Relaxed crystal structures

SnSiF (R-3m), relaxed in r2SCAN+rVV10:
{"group": "R-3m", "cell": {"a": 3.721, "c": 35.984}, "sites": [["Sn", "6c", 0, 0, 0.1336], ["Si", "6c", 0, 0, 0.3225], ["F", "6c", 0, 0, 0.2775]]}

SnSiF (P-3), relaxed in r2SCAN+rVV10:
{"group": "P-3", "cell": {"a": 4.409, "c": 23.425}, "sites": [["Sn", "2d", "1/3", "2/3", 0.0228], ["Sn", "2d", "1/3", "2/3", 0.1431], ["Si", "2c", 0, 0, 0.1773], ["Si", "2c", 0, 0, 0.2775], ["Sn", "2d", "1/3", "2/3", 0.6887], ["Si", "2d", "1/3", "2/3", 0.5788], ["F", "6g", 0.9986, 0.3342, 0.4452]]}

SnSiF (P2/c), relaxed in r2SCAN+rVV10:
{"group": "P2/c", "cell": {"a": 3.939, "b": 91.777, "c": 3.9, "beta": 90.38}, "sites": [["Si", "2e", 0, 0.0073, 0.25], ["Si", "2f", 0.5, 0.0218, 0.25], ["Si", "2f", 0.5, 0.9635, 0.25], ["Si", "2e", 0, 0.949, 0.25], ["Si", "2e", 0, 0.0657, 0.25], ["Si", "2f", 0.5, 0.0802, 0.25], ["Si", "2f", 0.5, 0.9052, 0.25], ["Si", "2e", 0, 0.8906, 0.25], ["Si", "2e", 0, 0.1238, 0.25], ["Sn", "2f", 0.5, 0.1426, 0.25], ["Sn", "2e", 0, 0.8388, 0.25], ["Sn", "2f", 0.5, 0.1804, 0.25], ["Sn", "2e", 0, 0.8009, 0.25], ["Sn", "2f", 0.5, 0.2175, 0.25], ["Sn", "2e", 0, 0.7634, 0.25], ["Sn", "2f", 0.5, 0.2555, 0.25], ["Sn", "2e", 0, 0.7274, 0.25], ["Sn", "2f", 0.5, 0.2956, 0.25], ["Sn", "2e", 0, 0.6881, 0.25], ["Sn", "2f", 0.5, 0.3316, 0.25], ["Sn", "2e", 0, 0.6538, 0.25], ["Si", "2f", 0.5, 0.3911, 0.25], ["Si", "2e", 0, 0.5654, 0.25], ["Si", "2f", 0.5, 0.478, 0.25], ["F", "4g", 0.2732, 0.3812, 0.478], ["F", "4g", 0.7289, 0.401, 0.4801], ["F", "4g", 0.7725, 0.4247, 0.9786], ["F", "4g", 0.2288, 0.4445, 0.9802], ["F", "4g", 0.2729, 0.4681, 0.479], ["F", "4g", 0.7296, 0.4879, 0.4795]]}

Sn (I4/mmm), no spin, relaxed in r2SCAN+rVV10:
{"group": "I4/mmm", "cell": {"a": 4.062, "c": 7.355}, "sites": [["Sn", "4e", 0, 0, 0.1941]]}

SnSiF (P2/c), relaxed in r2SCAN+rVV10:
{"group": "P2/c", "cell": {"a": 3.954, "b": 95.511, "c": 3.953, "beta": 89.97}, "sites": [["Si", "2e", 0, 0.007, 0.25], ["Si", "2f", 0.5, 0.0209, 0.25], ["Si", "2f", 0.5, 0.9652, 0.25], ["Si", "2e", 0, 0.9513, 0.25], ["Si", "2e", 0, 0.0626, 0.25], ["Si", "2f", 0.5, 0.0765, 0.25], ["Si", "2f", 0.5, 0.9095, 0.25], ["Si", "2e", 0, 0.8956, 0.25], ["Si", "2e", 0, 0.1182, 0.25], ["Sn", "2f", 0.5, 0.137, 0.25], ["Sn", "2e", 0, 0.8498, 0.25], ["Sn", "2e", 0, 0.8198, 0.25], ["Sn", "2f", 0.5, 0.1897, 0.25], ["Sn", "2f", 0.5, 0.2195, 0.25], ["Sn", "2e", 0, 0.7709, 0.25], ["Sn", "2e", 0, 0.7411, 0.25], ["Sn", "2f", 0.5, 0.2686, 0.25], ["Sn", "2f", 0.5, 0.2983, 0.25], ["Sn", "2e", 0, 0.6918, 0.25], ["Sn", "2e", 0, 0.662, 0.25], ["Sn", "2f", 0.5, 0.3518, 0.25], ["Si", "2e", 0, 0.604, 0.25], ["Si", "2f", 0.5, 0.4375, 0.25], ["Si", "2e", 0, 0.521, 0.25], ["F", "4g", 0.7735, 0.3865, 0.9765], ["F", "4g", 0.2271, 0.4055, 0.9771], ["F", "4g", 0.2727, 0.428, 0.4772], ["F", "4g", 0.7271, 0.447, 0.4772], ["F", "4g", 0.7732, 0.4695, 0.9777], ["F", "4g", 0.2281, 0.4884, 0.9764]]}

SnSiF (P-1), relaxed in r2SCAN+rVV10:
{"group": "P-1", "cell": {"a": 6.528, "b": 6.633, "c": 42.039, "alpha": 93.26, "beta": 85.32, "gamma": 119.49}, "sites": [["Si", "2i", 0.3307, 0.0016, 0.0113], ["Si", "2i", 0.6616, 0.6712, 0.0085], ["Si", "2i", -0.0085, 0.3311, 0.0085], ["Si", "2i", 0.3028, 0.0095, 0.0683], ["Si", "2i", 0.633, 0.6754, 0.0644], ["Si", "2i", -0.0336, 0.3424, 0.0644], ["Si", "2i", -0.0485, 0.0117, 0.084], ["Si", "2i", 0.2881, 0.6693, 0.085], ["Si", "2i", 0.6306, 0.3543, 0.085], ["Sn", "2i", 0.9405, 0.0221, 0.147], ["Sn", "2i", 0.3534, 0.0226, 0.1694], ["Sn", "2i", 0.2166, 0.5564, 0.1461], ["Sn", "2i", 0.6765, 0.484, 0.1462], ["Sn", "2i", 0.713, 0.032, 0.214], ["Sn", "2i", 0.1485, 0.0328, 0.2335], ["Sn", "2i", 0.3311, 0.5403, 0.2243], ["Sn", "2i", 0.8203, 0.5246, 0.2239], ["Sn", "2i", 0.6709, 0.0392, 0.2858], ["Sn", "2i", 0.2114, 0.04, 0.3023], ["Sn", "2i", 0.0598, 0.5224, 0.2882], ["Sn", "2i", 0.5749, 0.556, 0.2883], ["Si", "2i", 0.388, 0.6565, 0.3865], ["Si", "2i", 0.7116, 0.3207, 0.3983], ["Si", "2i", 0.3375, 0.668, 0.4939], ["F", "2i", 0.1929, 0.4176, 0.3739], ["F", "2i", 0.6361, 0.6922, 0.3743], ["F", "2i", 0.354, 0.8541, 0.3738], ["F", "2i", 0.3701, 0.6625, 0.4238], ["F", "2i", 0.9106, 0.5582, 0.4107], ["F", "2i", 0.4657, 0.2895, 0.4109], ["F", "2i", 0.7425, 0.1195, 0.4106], ["F", "2i", 0.7265, 0.3154, 0.3611], ["F", "2i", 0.1404, 0.4297, 0.4815], ["F", "2i", 0.5845, 0.7013, 0.4817], ["F", "2i", 0.305, 0.8682, 0.4818], ["F", "2i", 0.3209, 0.6724, 0.5312]]}

SnSi (F-43m), no spin, relaxed in r2SCAN+rVV10:
{"group": "F-43m", "cell": {"a": 5.997}, "sites": [["Sn", "4a", 0, 0, 0], ["Si", "4c", 0.25, 0.25, 0.25]]}

SnSiF (P2), relaxed in r2SCAN+rVV10:
{"group": "P2", "cell": {"a": 5.769, "b": 54.135, "c": 5.384, "beta": 90.12}, "sites": [["F", "2e", 0.258, 0, 0.2229], ["Si", "2e", 0.1914, 0.028, 0.2899], ["Si", "2e", 0.2032, 0.0411, 0.7126], ["Si", "1b", 0, 0.0725, 0.5], ["Si", "1c", 0.5, 0.0599, 0], ["Si", "2e", 0.264, 0.0911, 0.2328], ["Si", "1a", 0, 0.116, 0], ["Si", "1d", 0.5, 0.1156, 0.5], ["Si", "2e", 0.2468, 0.1405, 0.7438], ["Si", "1b", 0, 0.1655, 0.5], ["Si", "1c", 0.5, 0.1648, 0], ["Si", "2e", 0.2465, 0.1898, 0.247], ["Si", "1a", 0, 0.2156, 0], ["Si", "1d", 0.5, 0.2134, 0.5], ["Si", "2e", 0.2682, 0.2389, 0.7527], ["Sn", "1b", 0, 0.2675, 0.5], ["Sn", "1c", 0.5, 0.2735, 0], ["Sn", "1a", 0, 0.295, 0], ["Sn", "1d", 0.5, 0.3128, 0.5], ["Sn", "1b", 0, 0.3262, 0.5], ["Sn", "1c", 0.5, 0.3461, 0], ["Sn", "1d", 0.5, 0.3762, 0.5], ["Sn", "1a", 0, 0.356, 0], ["Sn", "1b", 0, 0.3877, 0.5], ["Sn", "1a", 0, 0.4166, 0], ["Sn", "1c", 0.5, 0.4106, 0], ["Sn", "1d", 0.5, 0.4397, 0.5], ["Sn", "1b", 0, 0.4504, 0.5], ["Sn", "1a", 0, 0.4776, 0], ["Sn", "1c", 0.5, 0.4737, 0], ["Sn", "1d", 0.5, 0.5014, 0.5], ["Sn", "1b", 0, 0.5116, 0.5], ["Sn", "1a", 0, 0.5357, 0], ["Sn", "1c", 0.5, 0.5419, 0], ["Sn", "1d", 0.5, 0.5667, 0.5], ["Sn", "1b", 0, 0.5766, 0.5], ["Sn", "1a", 0, 0.6015, 0], ["Sn", "1c", 0.5, 0.6016, 0], ["Sn", "1d", 0.5, 0.6261, 0.5], ["Sn", "1b", 0, 0.6367, 0.5], ["Sn", "1a", 0, 0.6576, 0], ["Si", "1d", 0.5, 0.7089, 0.5], ["F", "2e", 0.6126, 0.6919, 0.2986], ["F", "2e", 0.6884, 0.7253, 0.6272], ["Si", "1a", 0, 0.7533, 0], ["F", "2e", 0.1773, 0.7363, 0.8629], ["F", "2e", 0.1298, 0.77, 0.1914], ["Si", "1d", 0.5, 0.7973, 0.5], ["F", "2e", 0.6373, 0.7803, 0.3178], ["F", "2e", 0.6693, 0.814, 0.6513], ["Si", "1a", 0, 0.8416, 0], ["F", "2e", 0.1643, 0.8245, 0.8456], ["F", "2e", 0.1445, 0.8583, 0.1783], ["Si", "1d", 0.5, 0.886, 0.5], ["F", "2e", 0.6468, 0.869, 0.3258], ["F", "2e", 0.6623, 0.9026, 0.6604], ["Si", "1a", 0, 0.9315, 0], ["F", "2e", 0.1618, 0.9146, 0.8392], ["F", "2e", 0.1492, 0.948, 0.1743]]}

SnSiF (P1), no spin, relaxed in r2SCAN+rVV10:
{"group": "P1", "cell": {"a": 5.664, "b": 52.55, "c": 5.553, "alpha": 92.35, "beta": 89.53, "gamma": 90.17}, "sites": [["F", "1a", 0.02, 0.995, 0.02], ["F", "1a", 0.3863, 0.995, 0.5016], ["Si", "1a", 0.053, 0.0244, 0.1099], ["Si", "1a", 0.3544, 0.0244, 0.434], ["Si", "1a", 0.2042, 0.0475, 0.7809], ["Si", "1a", 0.7042, 0.045, 0.2797], ["Si", "1a", -0.0595, 0.0718, 0.5483], ["Si", "1a", 0.4691, 0.0718, 0.0323], ["Si", "1a", 0.2053, 0.0958, 0.2997], ["Si", "1a", 0.7055, 0.0986, 0.8006], ["Si", "1a", -0.0383, 0.1223, 0.0629], ["Si", "1a", 0.4504, 0.1223, 0.5569], ["Si", "1a", 0.2068, 0.1479, 0.8201], ["Si", "1a", 0.7065, 0.1474, 0.3193], ["Si", "1a", -0.0476, 0.1727, 0.5822], ["Si", "1a", 0.4621, 0.1729, 0.0768], ["Si", "1a", 0.2075, 0.1971, 0.3399], ["Si", "1a", 0.7086, 0.1992, 0.839], ["Si", "1a", -0.0325, 0.2233, 0.1055], ["Si", "1a", 0.45, 0.2234, 0.5929], ["Si", "1a", 0.2107, 0.249, 0.8615], ["Si", "1a", 0.7059, 0.2478, 0.3536], ["Sn", "1a", -0.1084, 0.2771, 0.6819], ["Sn", "1a", 0.5294, 0.2785, 0.052], ["Sn", "1a", -0.0302, 0.3516, 0.0141], ["Sn", "1a", 0.4643, 0.3237, 0.3577], ["Sn", "1a", -0.0329, 0.3276, 0.5279], ["Sn", "1a", 0.4702, 0.3669, 0.0224], ["Sn", "1a", 0.4712, 0.3861, 0.5306], ["Sn", "1a", -0.0288, 0.4145, 0.0495], ["Sn", "1a", -0.0289, 0.3979, 0.5445], ["Sn", "1a", -0.0278, 0.4788, 0.0822], ["Sn", "1a", 0.4713, 0.4286, 0.0643], ["Sn", "1a", 0.4716, 0.4467, 0.5703], ["Sn", "1a", -0.0278, 0.4598, 0.5755], ["Sn", "1a", -0.027, 0.5418, 0.099], ["Sn", "1a", 0.4727, 0.4935, 0.0879], ["Sn", "1a", 0.4723, 0.5116, 0.5947], ["Sn", "1a", -0.0275, 0.5222, 0.5905], ["Sn", "1a", -0.0264, 0.6067, 0.1307], ["Sn", "1a", 0.4732, 0.5538, 0.1098], ["Sn", "1a", 0.4737, 0.5733, 0.6187], ["Sn", "1a", -0.0258, 0.5878, 0.6227], ["Sn", "1a", -0.0238, 0.6678, 0.1548], ["Sn", "1a", 0.474, 0.6201, 0.1018], ["Sn", "1a", 0.4748, 0.638, 0.6048], ["Sn", "1a", -0.0254, 0.6478, 0.6422], ["Sn", "1a", 0.479, 0.6776, 0.0032], ["Si", "1a", 0.1747, 0.7356, 0.6528], ["F", "1a", 0.3246, 0.719, 0.4684], ["F", "1a", -0.0358, 0.719, 0.7414], ["F", "1a", 0.5737, 0.7637, 0.3825], ["F", "1a", 0.0738, 0.7591, 0.5255], ["Si", "1a", -0.2986, 0.7806, 0.1959], ["F", "1a", 0.3326, 0.7444, 0.8697], ["F", "1a", 0.8687, 0.7629, 0.0389], ["F", "1a", -0.1534, 0.8019, 0.3312], ["F", "1a", 1.0218, 0.8084, 0.8387], ["Si", "1a", 0.1936, 0.8262, 0.7005], ["F", "1a", 0.5168, 0.7928, 0.0292], ["F", "1a", 0.3451, 0.8089, 0.5229], ["F", "1a", 1.0495, 0.8457, 0.5577], ["F", "1a", 0.5471, 0.8542, 0.3811], ["Si", "1a", -0.2974, 0.8716, 0.2222], ["F", "1a", 0.359, 0.8407, 0.8825], ["F", "1a", 0.8685, 0.854, 0.0636], ["F", "1a", -0.1487, 0.8902, 0.3871], ["F", "1a", 1.0485, 0.8993, 0.8946], ["Si", "1a", 0.2012, 0.917, 0.7355], ["F", "1a", 0.5433, 0.8874, 0.0561], ["F", "1a", 0.3468, 0.8996, 0.5546], ["F", "1a", 1.0375, 0.935, 0.5953], ["F", "1a", 0.5323, 0.9451, 0.3926], ["Si", "1a", -0.2945, 0.9626, 0.2537], ["F", "1a", 0.3724, 0.9334, 0.8971], ["F", "1a", 0.881, 0.9449, 0.1065], ["F", "1a", -0.1568, 0.9801, 0.4394], ["F", "1a", 0.5659, 0.9792, 1.0759]]}

SnSiF (P-1), relaxed in r2SCAN+rVV10:
{"group": "P-1", "cell": {"a": 3.945, "b": 95.532, "c": 3.96, "alpha": 91.42, "beta": 90.01, "gamma": 91.4}, "sites": [["Si", "2i", 0.0041, 0.007, 0.2541], ["Si", "2i", 0.5124, 0.0209, 0.2625], ["Si", "2i", 0.5206, 0.0348, 0.7708], ["Si", "2i", 0.0289, 0.0488, 0.7791], ["Si", "2i", 0.0371, 0.0627, 0.2874], ["Si", "2i", 0.5454, 0.0766, 0.2957], ["Si", "2i", 0.5536, 0.0905, 0.804], ["Si", "2i", 0.0619, 0.1044, 0.8123], ["Si", "2i", 0.0702, 0.1183, 0.3206], ["Sn", "2i", 0.5814, 0.1371, 0.3318], ["Sn", "2i", 0.0892, 0.1502, 0.8396], ["Sn", "2i", 0.1076, 0.1802, 0.8575], ["Sn", "2i", 0.6133, 0.19, 0.3634], ["Sn", "2i", 0.6309, 0.2199, 0.3812], ["Sn", "2i", 0.1366, 0.2294, 0.8869], ["Sn", "2i", 0.1544, 0.2593, -0.0953], ["Sn", "2i", 0.6601, 0.269, 0.4105], ["Sn", "2i", 0.6778, 0.299, 0.4282], ["Sn", "2i", 0.1838, 0.309, -0.0658], ["Sn", "2i", 0.2024, 0.3388, -0.047], ["Sn", "2i", 0.7113, 0.3526, 0.4619], ["Si", "2i", 0.4379, 0.396, 0.1876], ["Si", "2i", 0.9627, 0.4375, 0.7125], ["Si", "2i", 0.4874, 0.4789, 0.2374], ["F", "2i", 0.2048, 0.3864, 0.408], ["F", "2i", 0.6588, 0.3864, -0.0451], ["F", "2i", 0.6711, 0.4055, 0.4204], ["F", "2i", 0.2161, 0.4055, -0.0337], ["F", "2i", 0.7295, 0.428, 0.9338], ["F", "2i", 0.1845, 0.428, 0.4798], ["F", "2i", 0.1958, 0.447, 0.9453], ["F", "2i", 0.7408, 0.447, 0.4911], ["F", "2i", 0.2548, 0.4694, 0.4592], ["F", "2i", 0.7088, 0.4694, 0.0042], ["F", "2i", 0.7215, 0.4884, 0.4693], ["F", "2i", 0.2646, 0.4884, 0.0168]]}

SnSiF (P-1), relaxed in r2SCAN+rVV10:
{"group": "P-1", "cell": {"a": 4.012, "b": 4.024, "c": 61.263, "alpha": 91.44, "beta": 91.43, "gamma": 90.03}, "sites": [["Sn", "2i", 0.0547, 0.3045, 0.1434], ["Sn", "2i", 0.0875, 0.3359, 0.2294], ["Sn", "2i", 0.1033, 0.8489, 0.2685], ["Sn", "2i", 0.1211, 0.8655, 0.3192], ["Sn", "2i", 0.3725, 0.6279, 0.6634], ["Sn", "2i", 0.3897, 0.6442, 0.7129], ["Sn", "2i", 0.4199, 0.1713, 0.7899], ["Sn", "2i", 0.433, 0.6841, 0.8245], ["Si", "2i", 0.0122, 0.7622, 0.0321], ["Si", "2i", 0.0204, 0.2703, 0.0534], ["Si", "2i", 0.0367, 0.2878, 0.5975], ["Si", "2i", 0.0449, 0.7947, 0.1175], ["Si", "2i", 0.4632, 0.2134, 0.9037], ["Si", "2i", 0.4714, 0.7215, 0.9251], ["Si", "2i", 0.4959, 0.2459, 0.9893], ["Si", "2i", 0.4878, 0.7374, 0.4675], ["F", "2i", 0.1827, 0.4841, 0.3877], ["F", "2i", 0.1922, 0.9432, 0.4172], ["F", "2i", 0.2545, 0.5077, 0.5828], ["F", "2i", 0.2667, 0.0705, 0.6123], ["F", "2i", 0.2802, 0.479, 0.5178], ["F", "2i", 0.2669, 0.9652, 0.4822], ["F", "2i", 0.2595, 0.5056, 0.4528], ["F", "2i", 0.2952, 0.0422, 0.5472]]}

SnSiF (P2/c), no spin, relaxed in r2SCAN+rVV10:
{"group": "P2/c", "cell": {"a": 3.969, "b": 92.692, "c": 3.964, "beta": 89.94}, "sites": [["Si", "2e", 0, 0.0072, 0.25], ["Si", "2f", 0.5, 0.0214, 0.25], ["Si", "2f", 0.5, 0.9643, 0.25], ["Si", "2e", 0, 0.95, 0.25], ["Si", "2e", 0, 0.0643, 0.25], ["Si", "2f", 0.5, 0.0786, 0.25], ["Si", "2f", 0.5, 0.9071, 0.25], ["Si", "2e", 0, 0.8928, 0.25], ["Si", "2e", 0, 0.1214, 0.25], ["Sn", "2f", 0.5, 0.1387, 0.25], ["Sn", "2f", 0.5, 0.8396, 0.25], ["Sn", "2e", 0, 0.8159, 0.25], ["Sn", "2f", 0.5, 0.198, 0.25], ["Sn", "2e", 0, 0.2231, 0.25], ["Sn", "2f", 0.5, 0.7628, 0.25], ["Sn", "2e", 0, 0.7376, 0.25], ["Sn", "2f", 0.5, 0.2757, 0.25], ["Sn", "2e", 0, 0.3019, 0.25], ["Sn", "2f", 0.5, 0.6841, 0.25], ["Sn", "2e", 0, 0.3361, 0.25], ["Sn", "2f", 0.5, 0.6511, 0.25], ["Si", "2e", 0, 0.3932, 0.25], ["Si", "2f", 0.5, 0.5642, 0.25], ["Si", "2e", 0, 0.4784, 0.25], ["F", "4g", 0.7741, 0.3833, 0.4761], ["F", "4g", 0.2265, 0.4029, 0.4766], ["F", "4g", 0.2733, 0.426, 0.9768], ["F", "4g", 0.7264, 0.4455, 0.9766], ["F", "4g", 0.7739, 0.4686, 0.4773], ["F", "4g", 0.2274, 0.4881, 0.4757]]}
